Relaxed structures from a DFT study of these cases:
- a 2-atom Rh cluster on monolayer h-BN
- a single Rh adatom on monolayer h-BN
- a 3-atom Rh cluster on monolayer h-BN
- a 4-atom Rh cluster on monolayer h-BN
- a 5-atom Rh cluster on monolayer h-BN
- a 6-atom Rh cluster on monolayer h-BN

They can include metastable forms and reference structures, such as a clean host or a free molecule. Learned potentials proposed many of the starting structures, and made any amorphous part.

A slab (B25N25Rh3, net moment 5 μB), relaxed in r2SCAN+rVV10:
53
Lattice="12.4975 0 0 6.2488 10.8232 0 0 0 18.5" pbc="T T F"
B 7.498 0.001 1.942
N 6.251 0.723 1.943
N 8.744 0.724 1.925
B 6.25 2.166 1.943
B 8.746 2.166 1.929
N 7.498 2.886 1.928
N 9.995 2.889 1.945
B 7.499 4.327 1.944
N 6.243 9.379 1.94
B 5.004 0.006 1.994
B 9.991 0.005 1.952
N 3.762 0.73 2.038
N 11.235 0.731 1.969
B 3.755 2.167 2.021
B 11.241 2.169 1.979
N 5.001 2.888 1.967
N 12.493 2.893 2.027
B 2.501 4.332 2.023
B 4.999 4.328 1.97
B 9.998 4.33 1.962
B 12.497 4.334 2.012
N 3.75 5.05 1.996
N 6.248 5.046 1.952
N 8.749 5.048 1.956
N 11.248 5.051 1.988
N 13.748 5.052 2.022
B 3.748 6.49 1.998
B 6.249 6.484 1.98
B 8.748 6.487 1.99
B 11.252 6.49 2
B 13.749 6.495 2.008
N 4.998 7.207 1.994
N 7.499 7.2 2.003
N 10.002 7.207 2.008
N 12.499 7.215 2.004
N 14.997 7.216 2.001
B 10.016 8.646 2.034
B 12.502 8.658 1.993
B 14.994 8.659 1.982
B 17.483 8.652 2.002
N 11.255 9.381 2.01
N 13.747 9.381 1.969
N 16.239 9.384 1.975
B 12.477 0.006 2.11
N 1.245 0.736 2.142
B 13.747 2.183 2.082
N 2.503 2.891 2.051
B 7.491 8.641 2.111
N 8.761 9.368 2.068
B 2.52 0.003 2.216
Rh 6.174 9.276 4.138
Rh 8.785 9.704 4.268
Rh 1.008 0.745 4.453

A slab (B25N25Rh3, net moment 5 μB), relaxed in r2SCAN+rVV10:
53
Lattice="12.4975 0 0 6.2488 10.8232 0 0 0 18.5" pbc="T T F"
N 6.253 5.043 1.881
B 2.5 0.005 2.015
B 4.998 -0.001 2.006
B 7.499 -0.001 1.997
B 9.997 0.003 2.005
B 12.497 0.005 2.004
N 1.249 0.723 2.01
N 3.749 0.719 2.016
N 6.249 0.717 1.998
N 8.748 0.72 1.999
N 11.247 0.723 2.002
B 1.249 2.166 2.006
B 3.746 2.161 2.02
B 6.247 2.157 2.004
B 8.751 2.162 1.995
B 11.248 2.165 1.996
N 2.497 2.884 2.008
N 4.996 2.873 2.026
N 7.501 2.876 1.993
N 10 2.885 1.987
N 12.497 2.886 1.995
B 7.509 4.324 1.99
B 10.003 4.327 1.975
B 12.498 4.329 1.991
B 14.991 4.328 1.993
N 3.733 5.049 1.976
N 8.759 5.05 1.953
N 11.25 5.051 1.982
N 13.743 5.051 1.993
B 8.769 6.487 1.982
B 11.253 6.492 1.984
B 13.742 6.493 1.996
B 16.229 6.486 2.033
N 4.989 7.222 2.021
N 7.515 7.224 1.993
N 10.007 7.218 1.985
N 12.497 7.217 1.989
N 14.986 7.22 2.009
B 7.502 8.676 2.019
B 10.002 8.661 1.999
B 12.497 8.659 1.994
B 14.992 8.661 2.004
B 17.493 8.672 2.025
N 6.248 9.386 1.995
N 8.753 9.385 2.013
N 11.248 9.38 1.999
N 13.745 9.381 1.996
N 16.242 9.384 2.01
B 4.989 4.327 2.056
B 6.256 6.49 2.084
Rh 6.107 4.666 4.063
Rh 4.821 6.934 4.322
Rh 7.24 6.992 4.258

A slab (B25N25Rh3, net moment 3 μB), relaxed in r2SCAN+rVV10:
53
Lattice="12.4975 0 0 6.2488 10.8232 0 0 0 18.5" pbc="T T F"
B 3.754 2.162 1.947
N 2.513 2.879 1.907
B 4.999 0 1.985
B 7.496 0.001 2.007
N 1.251 0.71 2.017
N 3.751 0.718 1.97
N 6.249 0.722 1.989
N 8.747 0.721 2.014
N 11.245 0.716 2.026
B 6.248 2.165 1.985
B 8.743 2.164 2.003
B 11.229 2.157 2.012
N 5.003 2.887 1.97
N 7.498 2.887 1.993
N 9.991 2.887 1.995
N 12.488 2.881 2
B 2.516 4.315 2.049
B 5.005 4.329 1.994
B 7.498 4.329 1.989
B 9.992 4.332 1.986
N 3.76 5.056 2.016
N 6.252 5.052 1.993
N 8.746 5.052 1.982
N 11.238 5.056 1.98
N 13.748 5.061 2.004
B 3.756 6.495 2.016
B 6.251 6.494 1.999
B 8.748 6.494 1.985
B 11.242 6.497 1.986
B 13.745 6.514 2.012
N 5.001 7.217 2.006
N 7.499 7.215 1.994
N 9.996 7.217 1.981
N 12.494 7.22 1.994
N 15 7.22 2.024
B 5 8.658 2.013
B 7.5 8.657 1.998
B 9.998 8.659 1.988
B 12.495 8.664 2.001
B 14.997 8.663 2.022
N 6.249 9.377 2.006
N 8.749 9.377 1.992
N 11.247 9.381 1.991
N 13.747 9.381 2.013
N 16.247 9.38 2.023
B 6.251 10.817 2.017
B 8.752 10.818 1.995
B 16.243 10.821 2.024
B 1.271 2.158 2.051
B 12.481 4.339 2.057
Rh 12.847 2.739 4.186
Rh 14.023 4.814 4.196
Rh 13.803 3.563 6.241

A slab (B25N25Rh3, net moment 5 μB), relaxed in PBEsol:
53
Lattice="12.5185 0 0 6.2592 10.8413 0 0 0 18.5311" pbc="T T F"
B 7.51 0.001 1.921
N 6.262 0.725 1.925
N 8.758 0.726 1.905
B 6.26 2.17 1.924
B 8.761 2.17 1.908
N 7.511 2.891 1.905
N 10.011 2.894 1.93
B 7.511 4.334 1.928
B 10.014 4.337 1.948
N 6.259 5.054 1.942
N 8.763 5.055 1.944
B 5.014 0.006 1.991
B 10.006 0.005 1.951
N 11.251 0.734 1.987
B 3.762 2.172 2.03
B 11.259 2.173 1.986
N 5.01 2.893 1.957
N 12.513 2.898 2.043
B 2.505 4.34 2.027
B 5.007 4.335 1.961
B 12.518 4.342 2.012
N 3.756 5.058 1.991
N 11.267 5.059 1.978
N 13.771 5.061 2.02
B 3.754 6.501 1.997
B 6.258 6.494 1.987
B 8.764 6.496 1.995
B 11.271 6.501 1.993
B 13.772 6.506 2
N 5.005 7.217 2.004
N 7.512 7.209 2.023
N 10.02 7.218 2.012
N 12.521 7.227 1.993
N 15.022 7.228 1.995
B 12.524 8.673 1.98
B 15.019 8.674 1.975
B 17.51 8.666 2.031
N 6.253 9.395 1.957
N 11.276 9.398 2.004
N 13.77 9.397 1.951
N 16.264 9.4 1.981
N 3.772 0.733 2.057
B 13.77 2.192 2.124
N 2.509 2.898 2.07
B 10.037 8.658 2.052
N 8.778 9.381 2.092
B 12.491 0.006 2.17
N 1.248 0.74 2.197
B 7.502 8.652 2.153
B 2.531 0.002 2.263
Rh 6.193 9.291 4.086
Rh 8.809 9.722 4.23
Rh 0.974 0.698 4.397

A slab (B25N25Rh3, net moment 5 μB), relaxed in rev-vdW-DF2:
53
Lattice="12.5465 0 0 6.2732 10.8656 0 0 0 18.5725" pbc="T T F"
B 7.527 0.001 1.931
N 6.276 0.726 1.937
N 8.779 0.727 1.915
B 6.274 2.174 1.94
B 8.781 2.175 1.921
N 7.527 2.898 1.922
N 10.034 2.901 1.94
B 7.528 4.344 1.942
B 5.024 0.006 1.997
B 10.03 0.005 1.951
N 11.279 0.734 1.982
B 3.77 2.176 2.036
B 11.285 2.178 1.986
N 5.021 2.899 1.97
N 12.542 2.903 2.039
B 2.511 4.349 2.03
B 5.018 4.345 1.971
B 10.037 4.347 1.958
B 12.546 4.351 2.014
N 3.764 5.07 1.997
N 6.273 5.066 1.952
N 8.783 5.067 1.955
N 11.293 5.07 1.983
N 13.802 5.072 2.024
B 3.762 6.516 1.998
B 6.272 6.51 1.988
B 8.783 6.512 1.998
B 11.296 6.516 1.996
B 13.802 6.52 2.005
N 5.017 7.235 1.999
N 7.528 7.228 2.021
N 10.041 7.235 2.012
N 12.548 7.244 1.997
N 15.056 7.244 1.998
B 12.551 8.692 1.983
B 15.053 8.693 1.976
B 17.55 8.685 2.022
N 6.268 9.416 1.982
N 11.3 9.418 2.004
N 13.801 9.418 1.957
N 16.302 9.421 1.975
N 3.778 0.733 2.061
B 13.801 2.194 2.118
N 2.513 2.903 2.069
B 7.521 8.672 2.146
B 10.057 8.679 2.052
N 8.796 9.403 2.114
B 12.522 0.007 2.156
N 1.249 0.74 2.205
B 2.534 0.003 2.265
Rh 6.205 9.317 4.152
Rh 8.853 9.766 4.298
Rh 0.974 0.722 4.476

A slab (B25N25Rh3, net moment 3 μB), relaxed in PBEsol:
53
Lattice="12.5185 0 0 6.2592 10.8413 0 0 0 18.5311" pbc="T T F"
N 2.518 2.883 1.941
B 5.007 0 1.985
B 7.509 0.001 2.003
N 1.253 0.71 2.034
N 3.757 0.719 1.979
N 6.259 0.723 1.986
N 8.761 0.722 2.011
N 11.263 0.715 2.03
B 3.761 2.165 1.964
B 6.259 2.168 1.985
B 8.757 2.168 2.003
B 11.247 2.159 2.024
N 5.012 2.892 1.978
N 7.51 2.891 1.99
N 10.006 2.892 2.003
N 12.508 2.883 1.992
B 5.014 4.336 2.002
B 7.511 4.337 1.984
B 10.009 4.34 1.991
N 3.767 5.065 2.032
N 6.263 5.061 1.99
N 8.761 5.06 1.977
N 11.255 5.066 1.995
N 13.772 5.072 1.992
B 3.763 6.507 2.02
B 6.262 6.505 1.993
B 8.762 6.505 1.979
B 11.261 6.508 1.991
B 13.769 6.526 2.022
N 5.01 7.229 2.002
N 7.512 7.227 1.985
N 10.013 7.229 1.977
N 12.514 7.234 2.002
N 15.027 7.234 2.028
B 5.008 8.673 2.007
B 7.513 8.671 1.993
B 10.015 8.673 1.984
B 12.516 8.678 2.002
B 15.022 8.678 2.021
N 6.259 9.392 2.002
N 8.764 9.392 1.991
N 11.266 9.397 1.99
N 13.77 9.397 2.011
N 16.274 9.396 2.019
B 6.261 10.834 2.022
B 8.767 10.836 2.003
B 16.269 10.838 2.022
B 1.272 2.161 2.076
B 2.521 4.323 2.074
B 12.502 4.346 2.084
Rh 12.824 2.768 4.138
Rh 13.998 4.848 4.141
Rh 13.71 3.639 6.177

A slab (B25N25Rh3, net moment 3 μB), relaxed in rev-vdW-DF2:
53
Lattice="12.5465 0 0 6.2732 10.8656 0 0 0 18.5725" pbc="T T F"
N 2.521 2.891 1.937
B 5.018 0 1.992
B 7.526 0.001 2.011
N 1.256 0.713 2.025
N 3.765 0.721 1.981
N 6.273 0.724 1.995
N 8.781 0.724 2.017
N 11.289 0.718 2.028
B 3.769 2.171 1.963
B 6.273 2.173 1.992
B 8.777 2.173 2.008
B 11.273 2.164 2.028
N 5.022 2.898 1.981
N 7.527 2.898 1.998
N 10.03 2.898 2.005
N 12.537 2.892 2.023
B 5.024 4.346 2.001
B 7.528 4.346 1.993
B 10.032 4.348 1.996
N 3.775 5.076 2.024
N 6.276 5.072 1.995
N 8.781 5.071 1.987
N 11.283 5.076 1.996
N 13.802 5.082 2.026
B 3.771 6.521 2.019
B 6.276 6.519 1.999
B 8.782 6.52 1.99
B 11.287 6.523 1.996
B 13.8 6.54 2.029
N 5.021 7.245 2.006
N 7.529 7.243 1.995
N 10.036 7.245 1.987
N 12.543 7.249 2.006
N 15.06 7.249 2.027
B 5.019 8.692 2.011
B 7.529 8.691 2
B 10.037 8.693 1.993
B 12.544 8.697 2.008
B 15.056 8.697 2.023
N 6.273 9.414 2.006
N 8.783 9.414 1.996
N 11.291 9.418 1.998
N 13.801 9.418 2.017
N 16.311 9.417 2.022
B 6.275 10.859 2.019
B 8.786 10.861 2.002
B 16.306 10.863 2.023
B 1.274 2.165 2.071
B 2.526 4.333 2.069
B 12.53 4.356 2.077
Rh 12.891 2.749 4.214
Rh 14.074 4.84 4.222
Rh 13.858 3.58 6.265

A slab (B25N25Rh4, net moment 6 μB), relaxed in r2SCAN+rVV10:
54
Lattice="12.4975 0 0 6.2488 10.8232 0 0 0 18.5" pbc="T T F"
N 5.012 7.213 1.946
N 14.996 7.203 1.895
B 0.007 0.003 1.997
B 2.5 0 1.977
B 4.994 0.004 2.026
N 1.253 0.723 1.974
N 3.746 0.723 1.985
N 8.754 0.738 2.024
N 11.261 0.728 2.027
B 1.251 2.164 1.972
B 3.748 2.163 1.978
B 6.242 2.166 2.02
B 8.749 2.188 2.026
B 11.253 2.168 2.004
N 2.499 2.883 1.963
N 4.997 2.886 1.982
N 7.494 2.892 2.016
N 10.003 2.893 2.008
N 12.499 2.885 1.978
B 2.499 4.321 1.97
B 5.001 4.326 1.979
B 7.497 4.333 1.992
B 9.999 4.334 1.99
B 12.495 4.326 1.979
N 3.751 5.04 1.977
N 13.745 5.04 1.977
N 6.249 5.051 1.975
N 8.748 5.052 1.983
N 11.247 5.05 1.976
B 3.763 6.486 1.992
B 6.255 6.492 1.962
B 8.748 6.494 1.975
B 11.241 6.492 1.971
B 13.733 6.485 2.001
N 7.501 7.216 1.968
N 9.995 7.216 1.976
N 12.484 7.211 1.964
B 5.018 8.65 2.004
B 12.479 8.649 2.038
B 7.503 8.658 1.977
B 9.994 8.659 1.99
N 6.257 9.383 1.991
N 8.748 9.381 1.977
N 11.239 9.382 2.021
N 16.258 9.377 2.041
B 10.013 0.012 2.118
N 6.234 0.729 2.065
B 14.997 8.646 2.087
N 13.735 9.371 2.082
B 7.489 0.013 2.204
Rh 15.024 6.963 4.086
Rh 8.592 0.515 4.175
Rh 13.656 9.103 4.399
Rh 16.247 9.205 4.357

A slab (B25N25Rh4, net moment 6 μB), relaxed in r2SCAN+rVV10:
54
Lattice="12.4975 0 0 6.2488 10.8232 0 0 0 18.5" pbc="T T F"
B 1.25 2.165 1.941
N 2.496 2.888 1.938
N 12.501 2.888 1.938
B 12.499 4.329 1.933
B 14.996 4.329 1.932
N 3.747 5.051 1.939
N 11.251 5.051 1.94
N 13.747 5.05 1.925
B 13.747 6.489 1.946
B 0.004 0 1.971
B 2.496 0 1.971
N 1.25 0.723 1.951
N 3.742 0.724 2.003
N 11.256 0.724 2.002
B 3.743 2.169 1.983
B 11.254 2.169 1.984
N 4.985 2.893 2.007
N 7.499 2.893 2.026
N 10.012 2.893 2.009
B 4.992 4.332 1.979
B 7.498 4.347 2.042
B 10.005 4.332 1.98
N 6.241 5.058 1.998
N 8.756 5.058 1.998
B 3.752 6.491 1.953
B 6.247 6.497 1.978
B 8.75 6.498 1.979
B 11.245 6.491 1.954
N 4.999 7.216 1.961
N 7.499 7.216 1.977
N 9.998 7.216 1.962
N 12.495 7.207 1.962
N 15 7.207 1.961
B 12.482 8.645 2.009
B 15.012 8.645 2.008
B 5.003 8.658 1.971
B 7.498 8.658 1.97
B 9.993 8.658 1.972
N 6.251 9.381 1.969
N 8.746 9.381 1.97
N 11.24 9.378 1.994
N 13.747 9.357 2.007
N 16.255 9.379 1.992
B 11.231 10.818 2.067
B 16.263 10.818 2.066
N 6.23 0.721 2.179
N 8.767 0.721 2.178
B 6.231 2.177 2.166
B 8.766 2.177 2.165
B 13.747 10.798 2.296
Rh 7.492 3.073 4.181
Rh 13.748 9.576 4.199
Rh 6.192 0.894 4.519
Rh 8.8 0.899 4.517

A slab (B25N25Rh4), relaxed in r2SCAN+rVV10:
54
Lattice="12.4975 0 0 6.2488 10.8232 0 0 0 18.5" pbc="T T F"
B 7.499 0 1.99
B 9.997 0 1.99
N 1.248 0.714 2.009
N 3.751 0.714 2.008
N 6.249 0.72 1.991
N 8.748 0.721 1.986
N 11.247 0.72 1.991
B 3.76 2.156 2.011
B 6.253 2.162 1.986
B 8.748 2.163 1.99
B 11.244 2.163 1.986
B 13.736 2.156 2.012
N 2.499 2.872 1.984
N 5.006 2.882 1.976
N 7.501 2.886 1.99
N 9.996 2.886 1.99
N 12.49 2.882 1.975
B 5.013 4.324 2.012
B 7.503 4.328 2
B 9.994 4.328 2
B 12.485 4.324 2.011
N 3.762 5.058 1.986
N 6.257 5.053 2.008
N 8.749 5.052 1.999
N 11.241 5.053 2.008
N 13.735 5.058 1.984
B 6.254 6.496 2.006
B 8.748 6.494 2.001
B 11.243 6.496 2.005
B 13.745 6.508 2.011
B 16.249 6.508 2.012
N 5.005 7.221 2.009
N 7.501 7.216 2
N 9.996 7.216 2
N 12.492 7.221 2.008
N 14.997 7.224 1.976
B 5 8.662 2.001
B 7.499 8.658 2.002
B 9.998 8.658 2.001
B 12.496 8.662 2.001
B 14.997 8.663 1.986
N 6.25 9.38 2
N 8.748 9.378 2
N 11.247 9.379 1.999
N 13.746 9.382 1.991
N 16.248 9.382 1.991
B 8.748 10.818 2.006
B 11.25 10.82 2.001
B 18.743 10.82 2.001
B 2.5 4.329 2.12
Rh 2.496 2.933 4.318
Rh 3.703 5.025 4.322
Rh 13.785 5.026 4.318
Rh 14.99 4.327 6.33

A slab (B25N25Rh4, net moment 6 μB), relaxed in r2SCAN+rVV10:
54
Lattice="12.4975 0 0 6.2488 10.8232 0 0 0 18.5" pbc="T T F"
N 3.741 0.727 1.832
N 5.003 2.9 1.936
N 8.738 9.37 1.94
B 4.99 0.005 2.016
B 10.003 0.004 2.021
B 12.494 0 1.994
N 1.239 0.726 1.983
N 6.248 0.734 2.01
N 8.76 0.729 2.046
N 11.248 0.724 2.003
B 3.75 2.179 1.977
B 6.25 2.186 1.998
B 8.754 2.168 2.023
B 11.247 2.166 2.001
B 13.739 2.169 1.981
N 2.491 2.893 1.979
N 7.505 2.893 2.01
N 10 2.888 2.007
N 12.494 2.888 1.989
B 5 4.336 1.968
B 7.501 4.333 1.998
B 9.998 4.329 2.004
B 12.496 4.329 2
B 14.995 4.333 1.99
N 11.247 5.047 2.006
N 13.746 5.049 2.001
N 3.749 5.051 1.985
N 6.251 5.053 1.985
N 8.749 5.05 2.002
B 3.753 6.49 1.999
B 6.249 6.494 1.989
B 8.746 6.49 1.999
B 11.248 6.487 2.024
B 13.746 6.487 2.02
N 5 7.215 1.994
N 7.497 7.212 1.987
N 9.996 7.206 2.013
N 12.497 7.201 2.047
N 15 7.207 2.012
B 9.98 8.647 2.002
B 15.019 8.646 2.012
B 5.004 8.657 2
B 7.494 8.654 1.971
N 6.248 9.38 1.988
N 11.236 9.374 2.01
N 13.763 9.371 1.982
N 16.255 9.381 2.013
B 8.737 10.816 1.985
B 7.513 0.002 2.132
B 12.503 8.645 2.137
Rh 3.474 0.863 4.018
Rh 13.517 9.499 4.129
Rh 6.025 0.894 4.336
Rh 10.978 9.472 4.335

A slab (B25N25Rh4, net moment 6 μB), relaxed in r2SCAN+rVV10:
54
Lattice="12.4975 0 0 6.2488 10.8232 0 0 0 18.5" pbc="T T F"
N 14.997 7.206 1.817
N 5.013 7.212 1.926
N 12.483 7.212 1.935
B 0.006 0.003 2.022
B 2.5 0 2.009
B 4.994 0.004 2.033
N 1.253 0.722 2.007
N 3.746 0.723 2.012
N 8.75 0.74 1.989
N 11.26 0.727 2.043
B 1.251 2.163 1.998
B 3.748 2.163 2
B 6.242 2.166 2.025
B 8.749 2.19 2.017
B 11.254 2.166 2.018
N 2.499 2.883 1.985
N 4.997 2.886 1.999
N 7.493 2.893 2.016
N 10.004 2.893 2.014
N 12.499 2.885 1.999
B 2.499 4.321 1.973
B 5.001 4.326 1.986
B 7.497 4.334 2
B 10 4.334 2.001
B 12.495 4.326 1.988
N 3.751 5.04 1.972
N 13.745 5.04 1.975
N 6.249 5.051 1.982
N 8.748 5.052 1.996
N 11.248 5.05 1.985
B 3.761 6.488 1.97
B 6.255 6.492 1.964
B 8.749 6.494 1.993
B 11.241 6.492 1.97
B 13.735 6.488 1.975
N 7.502 7.216 1.987
N 9.995 7.216 1.992
B 5.019 8.649 1.993
B 12.478 8.649 2.006
B 14.997 8.647 2.012
B 7.504 8.658 2.001
B 9.993 8.658 2.006
N 6.258 9.383 2.01
N 8.748 9.381 2.009
N 11.239 9.383 2.022
N 13.736 9.371 2.018
N 16.258 9.373 2.006
B 10.008 0.011 2.126
N 6.236 0.728 2.06
B 7.491 0.011 2.159
Rh 15.006 6.906 3.999
Rh 8.695 0.458 4.131
Rh 13.686 9.08 4.345
Rh 16.277 9.114 4.338

A slab (B25N25Rh4, net moment 2 μB), relaxed in r2SCAN+rVV10:
54
Lattice="12.4975 0 0 6.2488 10.8232 0 0 0 18.5" pbc="T T F"
B 2.502 0.001 1.94
B 4.997 0.001 1.94
N 3.749 0.722 1.93
B 3.749 2.162 1.94
N 2.499 2.882 1.95
N 4.999 2.882 1.949
N 8.752 9.382 1.947
N 11.244 9.382 1.948
B 0.008 0.003 1.989
B 7.49 0.004 1.989
B 9.998 0.022 2.044
N 1.253 0.724 1.951
N 6.245 0.724 1.951
N 8.742 0.728 2.014
N 11.254 0.728 2.014
B 1.25 2.164 1.961
B 6.248 2.164 1.96
B 8.746 2.169 2.003
B 11.25 2.169 2.003
N 7.498 2.886 1.985
N 9.998 2.887 2.009
N 12.498 2.886 1.986
B 2.5 4.321 1.986
B 4.998 4.321 1.985
B 7.501 4.326 2
B 9.998 4.329 2.007
B 12.495 4.326 2.001
N 3.749 5.033 2.002
N 6.252 5.042 2.007
N 13.745 5.042 2.009
N 8.749 5.05 2.006
N 11.247 5.05 2.007
B 6.268 6.483 2.032
B 8.753 6.493 1.998
B 11.243 6.493 2
B 13.728 6.483 2.035
N 5.013 7.208 2.036
N 7.508 7.218 2.006
N 9.998 7.216 1.982
N 12.488 7.218 2.009
N 14.983 7.208 2.041
B 7.506 8.664 1.984
B 9.998 8.659 1.957
B 12.49 8.664 1.986
N 6.264 9.389 2.005
N 13.732 9.389 2.005
B 3.75 6.471 2.146
N 16.247 9.396 2.063
B 5.02 8.669 2.151
B 14.976 8.669 2.152
Rh 4.998 7.216 4.239
Rh 14.992 7.216 4.244
Rh 16.249 9.399 4.268
Rh 16.243 7.943 6.2

A slab (B25N25Rh4), relaxed in r2SCAN+rVV10:
54
Lattice="12.4975 0 0 6.2488 10.8232 0 0 0 18.5" pbc="T T F"
N 4.999 2.886 1.942
B 2.506 0.004 1.988
B 4.999 0 1.97
B 7.492 0.004 1.988
N 1.261 0.729 1.997
N 3.752 0.723 1.958
N 6.245 0.723 1.959
N 8.736 0.728 1.998
N 11.248 0.737 2.013
B 1.256 2.168 1.987
B 3.751 2.166 1.951
B 6.247 2.166 1.951
B 8.741 2.168 1.988
B 11.247 2.182 2.026
N 2.502 2.888 1.958
N 7.495 2.888 1.959
N 9.992 2.893 2.013
N 12.503 2.892 2.013
B 2.5 4.329 1.969
B 4.999 4.327 1.95
B 7.498 4.329 1.969
B 9.996 4.333 2.01
B 12.499 4.333 2.01
N 3.749 5.048 1.958
N 6.249 5.047 1.958
N 8.748 5.05 1.996
N 11.248 5.052 2.018
N 13.748 5.05 1.995
B 3.75 6.487 1.987
B 6.249 6.487 1.987
B 8.751 6.49 2.01
B 11.248 6.494 2.019
B 13.745 6.49 2.01
N 4.999 7.202 1.996
N 7.501 7.207 2.012
N 9.999 7.215 2.019
N 12.497 7.215 2.019
N 14.995 7.207 2.013
B 7.514 8.65 2.026
B 14.982 8.649 2.026
B 10.002 8.658 2.01
B 12.494 8.658 2.011
N 6.263 9.372 2.011
N 8.757 9.382 2.013
N 11.248 9.381 1.996
N 13.739 9.382 2.013
N 16.233 9.373 2.013
B 0.014 0.008 2.104
B 9.983 0.009 2.106
B 4.999 8.642 2.104
Rh 11.25 0.669 4.316
Rh 6.205 9.403 4.313
Rh 16.292 9.405 4.316
Rh 17.5 10.098 6.33

A slab (B25N25Rh4, net moment 6 μB), relaxed in PBEsol:
54
Lattice="12.5185 0 0 6.2592 10.8413 0 0 0 18.5311" pbc="T T F"
N 3.743 0.73 1.855
N 13.791 9.383 1.928
B 4.999 0.005 2.034
B 10.021 0.005 1.996
B 12.513 0 1.997
N 1.236 0.729 1.997
N 6.263 0.736 1.981
N 8.779 0.732 2.016
N 11.267 0.726 1.982
B 3.753 2.186 2.026
B 6.261 2.195 2.033
B 8.771 2.172 2.009
B 11.265 2.17 1.977
B 13.76 2.174 1.982
N 2.491 2.902 1.993
N 5.01 2.909 1.978
N 7.521 2.9 2.024
N 10.018 2.894 1.986
N 12.514 2.894 1.968
B 5.008 4.346 1.998
B 7.514 4.342 2.017
B 10.015 4.337 1.995
B 12.516 4.337 1.979
B 15.019 4.341 1.994
N 3.755 5.061 2
N 6.262 5.063 2.013
N 8.764 5.059 2.012
N 11.266 5.055 1.99
N 13.768 5.057 1.984
B 3.759 6.501 2.006
B 6.26 6.505 2.015
B 8.76 6.5 2.022
B 11.267 6.496 2.017
B 13.769 6.497 2.001
N 5.009 7.227 2.01
N 7.509 7.224 2.018
N 10.012 7.215 2.034
N 12.518 7.209 2.026
N 15.026 7.218 2.001
B 5.013 8.672 2.007
B 7.504 8.668 2.006
B 9.993 8.658 2.043
B 15.048 8.658 1.992
N 6.258 9.396 2.005
N 8.748 9.385 1.989
N 11.257 9.386 1.987
N 16.285 9.398 1.999
B 8.747 10.835 2.032
B 7.533 -0.001 2.107
B 12.53 8.655 2.112
Rh 3.456 0.9 3.972
Rh 13.507 9.555 4.027
Rh 6.001 0.914 4.179
Rh 10.977 9.53 4.187

A slab (B25N25Rh4, net moment 6 μB), relaxed in rev-vdW-DF2:
54
Lattice="12.5465 0 0 6.2732 10.8656 0 0 0 18.5725" pbc="T T F"
N 3.755 0.73 1.914
B 10.043 0.004 2.003
B 12.542 0 1.971
N 1.242 0.729 1.971
N 11.292 0.727 1.972
B 3.762 2.192 2.014
B 8.789 2.176 2.031
B 11.291 2.175 1.975
B 13.792 2.178 1.96
N 2.499 2.906 1.968
N 5.021 2.912 1.974
N 7.535 2.905 2.037
N 10.04 2.9 1.994
N 12.542 2.9 1.957
B 10.037 4.346 1.998
B 12.545 4.346 1.974
B 5.02 4.354 1.976
B 7.53 4.351 2.01
B 15.053 4.35 1.968
N 3.764 5.071 1.97
N 6.275 5.073 1.991
N 8.783 5.07 2.006
N 11.291 5.067 1.994
N 13.799 5.069 1.97
B 3.768 6.515 1.977
B 6.274 6.519 1.986
B 8.78 6.515 2.011
B 11.292 6.512 2.031
B 13.8 6.512 2.002
N 5.02 7.243 1.976
N 7.526 7.241 1.993
N 10.034 7.234 2.038
N 15.059 7.235 1.988
B 5.024 8.691 1.979
B 7.522 8.688 1.979
B 15.081 8.678 2.006
N 6.273 9.417 1.973
N 8.772 9.407 1.978
N 13.818 9.406 2.01
N 16.32 9.418 1.99
B 8.765 10.858 2.018
B 5.01 0.006 2.107
N 6.274 0.738 2.084
N 8.797 0.733 2.056
B 6.274 2.198 2.056
N 12.547 7.227 2.055
B 10.016 8.679 2.058
N 11.281 9.41 2.084
B 7.55 0.001 2.179
B 12.557 8.673 2.177
Rh 3.493 0.878 4.077
Rh 13.58 9.551 4.143
Rh 6.053 0.902 4.354
Rh 11.033 9.519 4.356

A slab (B25N25Rh4, net moment 2 μB), relaxed in PBEsol:
54
Lattice="12.5185 0 0 6.2592 10.8413 0 0 0 18.5311" pbc="T T F"
B 2.506 0.001 1.923
B 5.005 0.001 1.922
N 1.256 0.726 1.94
N 3.756 0.723 1.907
N 6.255 0.726 1.939
B 3.756 2.166 1.922
N 2.503 2.886 1.937
N 5.008 2.886 1.936
B 10.015 8.674 1.947
N 8.768 9.398 1.935
N 11.262 9.398 1.934
B 0.009 0.004 1.995
B 7.502 0.004 1.994
N 8.756 0.73 2.031
N 11.274 0.73 2.032
B 1.252 2.168 1.953
B 6.259 2.168 1.951
B 8.761 2.173 2.013
B 11.269 2.173 2.014
N 7.511 2.89 1.987
N 10.015 2.892 2.02
N 12.519 2.891 1.989
B 2.505 4.327 1.988
B 5.007 4.327 1.986
B 7.514 4.333 2.008
B 10.015 4.337 2.016
B 12.516 4.333 2.009
N 3.756 5.039 2.012
N 6.262 5.049 2.019
N 13.767 5.049 2.021
N 8.764 5.059 2.016
N 11.266 5.059 2.016
B 8.768 6.505 2.006
B 11.262 6.505 2.007
N 5.022 7.22 2.024
N 7.522 7.23 2.019
N 10.015 7.229 1.983
N 12.508 7.23 2.019
N 15.008 7.22 2.031
B 7.52 8.679 1.987
B 12.509 8.679 1.986
N 6.278 9.406 2.018
N 13.752 9.406 2.016
B 10.015 0.024 2.072
B 6.279 6.494 2.051
B 13.751 6.494 2.054
N 16.274 9.411 2.072
B 3.756 6.481 2.163
B 5.032 8.683 2.176
B 14.998 8.684 2.175
Rh 4.998 7.238 4.183
Rh 15.02 7.238 4.189
Rh 16.276 9.423 4.23
Rh 16.268 7.963 6.135
